Relaxed structures: Fm-3m TiC(100) on Fd-3m LaPt2(110)

9 cells of TiC(100) on 2 of LaPt2(110), with [02-1] along [1-1-2]; the film is strained by +4.1% and −1.8% in the plane and −0.4% along its normal. The learned potential PET-MAD placed the film on the substrate, for up to three pairs of terminations. DFT then relaxed up to 6 Å on each side of the interface, with the rest of the substrate held and the rest of the film rigid, and the same atoms of each slab alone.

The interface (54 C, 20 La, 40 Pt and 54 Ti atoms), relaxed in r2SCAN+rVV10:
168
Lattice="5.516 7.8008 0 -5.516 7.8008 0 0 0 38.4" pbc="T T F"
La 0.001 2.164 6.62
La -2.762 7.602 6.631
La 2.754 7.602 6.631
La 0.001 9.965 6.62
Pt -1.374 4.871 7.135
Pt 1.381 4.878 7.133
Pt -1.374 12.672 7.135
Pt 1.381 12.679 7.133
Pt -0.001 7.112 7.784
Pt -2.756 10.443 7.783
Pt 2.76 10.443 7.783
Pt -0.001 14.913 7.784
Pt -4.128 8.771 9.433
Pt -1.372 8.783 9.432
Pt 1.388 8.771 9.433
Pt 4.144 8.783 9.432
La 0.007 3.845 9.581
La -2.753 5.903 9.578
La 2.763 5.903 9.578
La 0.007 11.645 9.581
Pt 0.002 6.853 10.849
Pt 0.002 14.653 10.849
Pt -2.755 10.697 10.854
Pt 2.761 10.697 10.854
La 0 1.95 12.232
Pt -1.379 4.875 12.232
Pt 1.379 4.875 12.232
La -2.758 7.801 12.232
La 2.758 7.801 12.232
La 0 9.751 12.232
Pt -1.379 12.676 12.232
Pt 1.379 12.676 12.232
Pt 0 6.826 13.611
Pt -2.758 10.726 13.611
Pt 2.758 10.726 13.611
Pt 0 14.626 13.611
La -0.003 3.783 14.929
La -2.755 5.968 14.928
Pt -1.368 8.783 14.947
Pt 1.38 8.776 14.941
Pt 4.128 8.77 14.948
La 2.773 5.949 15.016
Pt -4.136 8.776 14.978
La -0.013 11.602 15.017
Pt 0.024 7.03 16.436
Pt 2.737 10.524 16.437
Pt -2.71 10.599 16.391
Pt -0.046 14.755 16.391
Pt -1.377 4.878 17.254
Pt 1.378 4.861 17.344
Pt 1.383 12.693 17.344
Pt -1.378 12.677 17.599
La -0.21 1.872 18.093
La -2.54 7.884 18.089
La 2.637 7.48 18.297
La 0.127 10.078 18.302
Pt -3.186 10.835 19.017
Pt 0.438 14.523 19.017
Pt -0.066 6.32 19.054
Pt 2.831 11.238 19.055
C -0.751 1.43 20.943
C 2.344 7.485 20.937
C -1.993 8.33 20.943
C 0.427 10.075 20.939
C 1.7 3.145 20.995
C -2.598 4.014 21.014
C -0.146 5.745 21.014
C -4.444 6.615 20.994
C -1.372 12.68 21.021
Ti -0.453 3.572 21.117
Ti 2.031 5.308 21.108
Ti -2.292 6.188 21.117
Ti 0.139 7.951 21.121
Ti -4.13 8.78 21.089
Ti 2.633 9.609 21.12
Ti 0.741 12.252 21.108
Ti 4.428 7.059 21.158
Ti -1.657 10.501 21.159
C -0.451 3.577 23.146
C -2.294 6.183 23.147
Ti -0.755 1.412 23.213
Ti 1.701 3.139 23.193
Ti -2.602 4.002 23.181
C 2.001 5.317 23.151
Ti -0.142 5.758 23.181
Ti -4.446 6.621 23.192
C 4.45 7.053 23.19
Ti 2.299 7.483 23.223
C 0.161 7.923 23.175
Ti -1.99 8.347 23.213
C -4.13 8.78 23.153
C 2.61 9.638 23.175
Ti 0.473 10.077 23.223
C -1.678 10.507 23.19
C 0.771 12.244 23.151
Ti -1.372 12.681 23.223
C -0.758 1.417 25.316
C 1.691 3.148 25.317
Ti -0.453 3.584 25.332
C -2.597 4.016 25.315
Ti 1.993 5.312 25.337
C -0.147 5.744 25.315
Ti -2.291 6.176 25.332
C -4.436 6.612 25.317
Ti 4.452 7.047 25.342
C 2.304 7.478 25.321
Ti 0.158 7.909 25.339
C -1.986 8.342 25.316
Ti -4.13 8.78 25.333
Ti 2.614 9.652 25.339
C 0.468 10.083 25.321
Ti -1.68 10.514 25.342
Ti 0.779 12.249 25.337
C -1.372 12.681 25.32
Ti -0.76 1.414 27.476
Ti 1.692 3.147 27.476
C -0.452 3.579 27.484
Ti -2.599 4.014 27.476
C 2 5.313 27.484
Ti -0.147 5.747 27.476
C -2.291 6.179 27.484
Ti -4.437 6.614 27.476
C 4.451 7.046 27.484
Ti 2.304 7.481 27.476
C 0.161 7.913 27.484
Ti -1.986 8.348 27.476
C -4.129 8.78 27.484
C 2.613 9.646 27.484
Ti 0.466 10.081 27.476
C -1.678 10.513 27.484
C 0.774 12.247 27.484
Ti -1.373 12.681 27.476
C -0.76 1.412 29.626
C 1.691 3.146 29.626
Ti -0.453 3.58 29.61
C -2.599 4.012 29.626
Ti 1.998 5.313 29.61
C -0.148 5.746 29.626
Ti -2.292 6.18 29.61
C -4.438 6.613 29.626
Ti 4.45 7.047 29.61
C 2.304 7.479 29.626
Ti 0.159 7.913 29.61
C -1.986 8.346 29.626
Ti -4.131 8.78 29.61
Ti 2.611 9.647 29.61
C 0.465 10.08 29.626
Ti -1.679 10.514 29.61
Ti 0.772 12.247 29.61
C -1.373 12.68 29.626
Ti -0.76 1.411 31.687
Ti 1.692 3.145 31.687
Ti -2.598 4.011 31.687
Ti -0.147 5.745 31.687
Ti -4.437 6.612 31.687
Ti 2.305 7.478 31.687
Ti -1.985 8.345 31.687
Ti 0.466 10.079 31.687
Ti -1.373 12.679 31.687
C -0.453 3.58 31.784
C 1.998 5.314 31.784
C -2.292 6.18 31.784
C 4.45 7.047 31.784
C 0.16 7.914 31.784
C -4.13 8.781 31.784
C 2.611 9.647 31.784
C -1.679 10.514 31.784
C 0.773 12.248 31.784

The strained slab of Fm-3m TiC(100) alone (54 C and 54 Ti atoms), relaxed in r2SCAN+rVV10:
108
Lattice="5.516 7.8008 0 -5.516 7.8008 0 0 0 24" pbc="T T F"
C -0.758 1.414 6.604
C 1.693 3.147 6.604
C -2.597 4.014 6.604
C -0.145 5.748 6.604
C -4.435 6.614 6.604
C 2.306 7.481 6.604
C -1.984 8.348 6.604
C 0.468 10.082 6.604
C -1.371 12.682 6.604
Ti -0.451 3.581 6.701
Ti 2.001 5.314 6.701
Ti -2.289 6.181 6.701
Ti 4.452 7.048 6.701
Ti 0.162 7.914 6.701
Ti -4.128 8.781 6.701
Ti 2.614 9.648 6.701
Ti -1.677 10.515 6.701
Ti 0.775 12.248 6.701
Ti -0.757 1.414 8.79
Ti 1.694 3.147 8.79
C -0.451 3.581 8.763
Ti -2.596 4.014 8.79
C 2.001 5.314 8.763
Ti -0.144 5.748 8.79
C -2.29 6.181 8.763
Ti -4.435 6.614 8.79
C 4.452 7.048 8.763
Ti 2.307 7.481 8.79
C 0.162 7.915 8.763
Ti -1.983 8.348 8.79
C -4.128 8.781 8.763
C 2.614 9.648 8.763
Ti 0.468 10.081 8.79
C -1.677 10.515 8.763
C 0.775 12.248 8.763
Ti -1.37 12.682 8.79
C -0.757 1.414 10.914
C 1.694 3.147 10.914
Ti -0.451 3.581 10.929
C -2.596 4.014 10.914
Ti 2.001 5.314 10.929
C -0.144 5.747 10.914
Ti -2.289 6.181 10.929
C -4.435 6.614 10.914
Ti 4.452 7.048 10.929
C 2.307 7.481 10.914
Ti 0.162 7.915 10.929
C -1.983 8.348 10.914
Ti -4.128 8.781 10.929
Ti 2.614 9.648 10.929
C 0.469 10.081 10.914
Ti -1.676 10.515 10.929
Ti 0.775 12.248 10.929
C -1.37 12.681 10.914
Ti -0.758 1.415 13.072
Ti 1.694 3.148 13.072
C -0.45 3.58 13.08
Ti -2.596 4.015 13.072
C 2.002 5.314 13.08
Ti -0.145 5.748 13.072
C -2.288 6.18 13.08
Ti -4.435 6.615 13.072
C 4.454 7.047 13.08
Ti 2.307 7.482 13.072
C 0.163 7.914 13.08
Ti -1.984 8.348 13.072
C -4.127 8.781 13.08
C 2.615 9.647 13.08
Ti 0.468 10.082 13.072
C -1.675 10.514 13.08
C 0.776 12.248 13.08
Ti -1.371 12.682 13.072
C -0.758 1.413 15.222
C 1.694 3.147 15.222
Ti -0.451 3.581 15.207
C -2.597 4.013 15.222
Ti 2 5.314 15.207
C -0.145 5.747 15.222
Ti -2.29 6.181 15.207
C -4.435 6.614 15.222
Ti 4.452 7.048 15.207
C 2.306 7.48 15.222
Ti 0.162 7.914 15.207
C -1.984 8.347 15.222
Ti -4.128 8.781 15.207
Ti 2.613 9.648 15.207
C 0.468 10.081 15.222
Ti -1.677 10.515 15.207
Ti 0.775 12.248 15.207
C -1.371 12.681 15.222
Ti -0.757 1.412 17.283
Ti 1.694 3.146 17.283
Ti -2.596 4.012 17.283
Ti -0.144 5.746 17.283
Ti -4.435 6.613 17.283
Ti 2.307 7.479 17.283
Ti -1.983 8.346 17.283
Ti 0.469 10.08 17.283
Ti -1.37 12.68 17.283
C -0.451 3.581 17.38
C 2.001 5.315 17.38
C -2.29 6.181 17.38
C 4.452 7.048 17.38
C 0.162 7.915 17.38
C -4.128 8.782 17.38
C 2.614 9.648 17.38
C -1.677 10.515 17.38
C 0.775 12.249 17.38

The interface (54 C, 20 La, 40 Pt and 54 Ti atoms), relaxed in r2SCAN+rVV10:
168
Lattice="5.516 7.8008 0 -5.516 7.8008 0 0 0 40.32" pbc="T T F"
Pt -2.754 11.119 7.233
Pt 2.762 11.119 7.233
La -2.759 6.129 7.985
La 2.757 6.129 7.985
La -0.001 3.688 8.075
La -0.001 11.488 8.075
Pt -4.153 8.724 8.639
Pt -1.362 8.726 8.639
Pt 1.363 8.724 8.639
Pt 4.154 8.726 8.639
Pt 0.002 6.496 9.355
Pt 0.002 14.297 9.355
Pt -2.758 10.73 9.816
Pt 2.758 10.73 9.816
Pt -1.373 4.886 11.078
Pt 1.375 4.888 11.079
La -2.758 7.682 11.116
La 2.758 7.682 11.116
Pt -1.373 12.686 11.078
Pt 1.375 12.688 11.079
La -0.002 1.973 11.163
La -0.002 9.774 11.163
Pt 0 6.826 12.487
Pt -2.758 10.726 12.487
Pt 2.758 10.726 12.487
Pt 0 14.626 12.487
La 0 3.9 13.866
La -2.758 5.851 13.866
La 2.758 5.851 13.866
Pt -4.137 8.776 13.866
Pt -1.379 8.776 13.866
Pt 1.379 8.776 13.866
Pt 4.137 8.776 13.866
La 0 11.701 13.866
Pt -2.75 10.732 15.187
Pt 2.762 10.721 15.203
Pt -0.009 6.849 15.281
Pt -0.011 14.656 15.291
La 0.006 1.976 16.597
Pt -1.391 4.863 16.589
Pt 1.367 4.855 16.586
La 2.735 7.734 16.615
La -0.011 9.815 16.624
Pt -1.399 12.677 16.611
Pt 1.379 12.666 16.578
La -2.756 7.755 16.661
Pt -2.792 10.749 17.893
Pt 2.76 10.786 17.922
Pt -0.015 6.624 18.124
Pt 0.027 14.409 18.16
Pt 1.323 8.743 19.121
Pt 4.152 8.696 19.076
Pt -4.175 8.727 19.221
Pt -1.362 8.722 19.169
La -0.097 3.761 19.6
La -2.793 6.07 19.647
La -0.073 11.771 19.603
La 2.601 6.137 19.719
Pt 2.659 10.55 20.506
Pt -2.686 10.723 20.473
C -1.308 3.706 22.081
C 1.144 5.456 22.237
C -3.138 6.32 22.233
C 3.584 7.134 22.25
C 0.529 1.099 22.324
C -0.7 8.031 22.35
C 1.754 9.772 22.329
C -0.085 12.364 22.25
Ti -2.84 8.457 22.425
Ti 3.958 9.252 22.414
Ti 0.2 14.549 22.378
Ti 0.843 3.258 22.512
Ti 3.292 4.982 22.503
Ti -0.97 5.902 22.455
Ti 1.423 7.626 22.455
Ti -0.385 10.159 22.482
C -2.542 10.624 22.47
Ti 2.01 12.014 22.476
Ti 0.528 1.08 24.541
C 0.818 3.273 24.511
C 3.29 5.005 24.515
C -1 5.857 24.486
Ti -3.155 6.315 24.548
Ti 3.595 7.164 24.545
C 1.453 7.604 24.492
C -2.845 8.449 24.497
C 3.909 9.326 24.483
Ti 1.776 9.773 24.52
C -0.382 10.194 24.508
Ti -2.527 10.618 24.542
C 2.062 11.95 24.512
Ti -0.083 12.379 24.55
C 0.221 14.533 24.469
Ti -1.321 3.7 24.556
Ti 1.136 5.439 24.553
Ti -0.697 8.034 24.554
C -1.314 3.697 26.64
C 1.142 5.433 26.649
C 3.595 7.168 26.648
C -0.083 12.367 26.649
C 0.53 1.098 26.651
Ti 0.841 3.26 26.679
Ti 3.287 4.993 26.678
Ti -1.004 5.868 26.677
C -3.148 6.3 26.652
Ti 1.45 7.604 26.673
C -0.695 8.03 26.654
Ti -2.843 8.469 26.672
Ti 3.898 9.332 26.671
C 1.76 9.766 26.653
Ti -0.386 10.2 26.672
C -2.537 10.632 26.669
Ti 2.061 11.933 26.675
Ti 0.22 14.533 26.67
Ti 0.529 1.099 28.812
C 0.837 3.265 28.819
Ti -1.31 3.699 28.812
C 3.289 4.998 28.819
Ti 1.142 5.433 28.812
C -1.002 5.865 28.819
Ti -3.148 6.299 28.812
Ti 3.593 7.166 28.812
C 1.45 7.598 28.819
Ti -0.697 8.033 28.812
C -2.84 8.465 28.819
C 3.901 9.332 28.819
Ti 1.755 9.766 28.812
C -0.389 10.199 28.819
Ti -2.535 10.633 28.812
C 2.063 11.932 28.819
Ti -0.084 12.367 28.812
C 0.224 14.532 28.819
Ti 0.836 3.265 30.946
Ti 3.287 4.999 30.946
Ti -1.003 5.865 30.946
Ti 1.448 7.599 30.946
Ti -2.842 8.466 30.946
Ti 3.9 9.332 30.946
Ti -0.39 10.199 30.946
Ti 2.061 11.933 30.946
Ti 0.223 14.533 30.946
C 0.529 1.097 30.961
C -1.31 3.698 30.961
C 1.141 5.431 30.961
C -3.149 6.298 30.961
C 3.593 7.165 30.961
C -0.697 8.031 30.961
C 1.754 9.765 30.961
C -2.536 10.632 30.961
C -0.084 12.365 30.961
Ti 0.529 1.097 33.023
Ti -1.309 3.697 33.023
Ti 1.142 5.43 33.023
Ti -3.148 6.297 33.023
Ti 3.594 7.164 33.023
Ti -0.696 8.031 33.023
Ti 1.755 9.764 33.023
Ti -2.535 10.631 33.023
Ti -0.084 12.364 33.023
C 0.836 3.265 33.12
C 3.287 4.999 33.12
C -1.003 5.866 33.12
C 1.449 7.599 33.12
C -2.842 8.466 33.12
C 3.9 9.333 33.12
C -0.39 10.2 33.12
C 2.062 11.933 33.12
C 0.223 14.533 33.12

The interface (54 C, 20 La, 40 Pt and 54 Ti atoms), relaxed in r2SCAN+rVV10:
168
Lattice="5.516 7.8008 0 -5.516 7.8008 0 0 0 38.4" pbc="T T F"
Pt -0.005 6.63 6.532
Pt -2.758 10.946 6.542
Pt 2.758 10.946 6.542
Pt -0.005 14.431 6.532
La -2.764 6.09 7.047
La 2.752 6.09 7.047
La -0.003 3.678 7.053
La -0.003 11.479 7.053
Pt -4.138 8.782 7.826
Pt -1.383 8.778 7.827
Pt 1.379 8.782 7.826
Pt 4.133 8.778 7.827
Pt 0.004 6.793 9.131
Pt -2.758 10.754 9.142
Pt 2.758 10.754 9.142
Pt 0.004 14.594 9.131
La -0.004 2.036 10.389
La -2.76 7.716 10.39
La 2.756 7.716 10.39
La -0.004 9.837 10.389
Pt -1.374 4.875 10.466
Pt 1.38 4.877 10.467
Pt -1.374 12.676 10.466
Pt 1.38 12.678 10.467
Pt 0 6.826 11.822
Pt -2.758 10.726 11.822
Pt 2.758 10.726 11.822
Pt 0 14.626 11.822
La 0 3.9 13.201
La -2.758 5.851 13.201
La 2.758 5.851 13.201
Pt -4.137 8.776 13.201
Pt -1.379 8.776 13.201
Pt 1.379 8.776 13.201
Pt 4.137 8.776 13.201
La 0 11.701 13.201
Pt -0.034 6.801 14.551
Pt -2.737 10.72 14.576
Pt 2.793 10.75 14.551
Pt -0.019 14.632 14.577
La 0.019 1.952 15.914
Pt 1.389 4.885 15.882
La -2.775 7.798 15.915
La 2.76 7.857 15.872
La 0 9.694 15.872
Pt 1.374 12.666 15.882
Pt -1.376 4.875 15.984
Pt -1.376 12.675 15.961
Pt 0.139 6.839 17.331
Pt 2.628 10.713 17.332
Pt -2.921 10.74 17.397
Pt 0.172 14.609 17.399
Pt -1.445 8.684 18.454
Pt 4.214 8.868 18.452
La 0.054 3.865 18.622
La -2.794 5.881 18.62
La 2.896 6.136 18.55
La -0.123 11.412 18.55
Pt 1.386 8.773 18.973
Pt -4.131 8.77 19.151
C 0.772 4.452 21.035
C -3.502 5.293 21.035
C 3.241 6.17 21.034
C -5.306 7.946 21.016
C -2.94 9.599 21.015
C -0.455 11.375 21.035
C -1.633 2.741 21.104
C -1.097 7.003 21.105
C 1.393 8.772 21.074
Ti 1.028 6.608 21.199
Ti 3.546 8.361 21.161
Ti -0.759 9.183 21.161
Ti 1.758 10.937 21.197
Ti -2.596 11.779 21.196
Ti -0.134 13.567 21.196
Ti 0.446 2.291 21.308
Ti -1.365 4.872 21.343
Ti -3.175 7.454 21.308
C 1.084 6.608 23.249
C 3.546 8.335 23.243
C -0.76 9.21 23.244
C 1.703 10.937 23.249
C -2.593 11.799 23.239
C -0.136 13.546 23.239
C 0.474 2.276 23.313
Ti -1.675 2.693 23.339
Ti 0.795 4.444 23.344
C -1.365 4.872 23.318
Ti -3.525 5.299 23.343
Ti 3.229 6.181 23.286
Ti -1.055 7.051 23.339
C -3.204 7.468 23.312
Ti -5.352 7.911 23.323
Ti 1.393 8.773 23.26
Ti -2.893 9.634 23.324
Ti -0.443 11.364 23.286
C -1.675 2.701 25.43
C 0.785 4.442 25.427
C -3.515 5.302 25.427
C 3.234 6.173 25.411
Ti 1.09 6.614 25.442
C -1.054 7.043 25.43
C -5.349 7.905 25.42
Ti 3.529 8.335 25.437
C 1.393 8.773 25.414
Ti -0.742 9.21 25.437
C -2.896 9.64 25.42
Ti 1.696 10.931 25.441
C -0.448 11.372 25.411
Ti -2.582 11.807 25.44
Ti -0.147 13.539 25.44
Ti 0.476 2.269 25.459
Ti -1.365 4.872 25.463
Ti -3.205 7.475 25.459
C 0.475 2.271 27.59
Ti -1.672 2.706 27.582
Ti 0.78 4.439 27.582
C -1.364 4.871 27.59
Ti -3.51 5.306 27.582
Ti 3.231 6.173 27.582
C 1.088 6.605 27.59
Ti -1.059 7.04 27.582
C -3.202 7.472 27.59
Ti -5.349 7.906 27.582
C 3.539 8.338 27.59
Ti 1.393 8.773 27.582
C -0.751 9.205 27.59
Ti -2.898 9.64 27.582
C 1.701 10.939 27.59
Ti -0.446 11.373 27.582
C -2.59 11.805 27.59
C -0.138 13.539 27.59
Ti 0.473 2.272 29.717
C -1.672 2.704 29.732
C 0.779 4.438 29.732
Ti -1.365 4.872 29.717
C -3.511 5.304 29.732
C 3.231 6.171 29.732
Ti 1.086 6.605 29.717
C -1.059 7.038 29.732
Ti -3.204 7.472 29.717
C -5.349 7.905 29.732
Ti 3.538 8.339 29.717
C 1.392 8.771 29.732
Ti -0.752 9.206 29.717
C -2.898 9.638 29.732
Ti 1.699 10.939 29.717
C -0.446 11.372 29.732
Ti -2.591 11.806 29.717
Ti -0.14 13.539 29.717
Ti -1.671 2.703 31.793
Ti 0.78 4.437 31.793
Ti -3.51 5.304 31.793
Ti 3.232 6.17 31.793
Ti -1.058 7.037 31.793
Ti -5.349 7.904 31.793
Ti 1.393 8.771 31.793
Ti -2.897 9.637 31.793
Ti -0.446 11.371 31.793
C 0.474 2.272 31.89
C -1.365 4.872 31.89
C 1.087 6.606 31.89
C -3.204 7.473 31.89
C 3.538 8.339 31.89
C -0.752 9.206 31.89
C 1.699 10.94 31.89
C -2.591 11.806 31.89
C -0.139 13.54 31.89
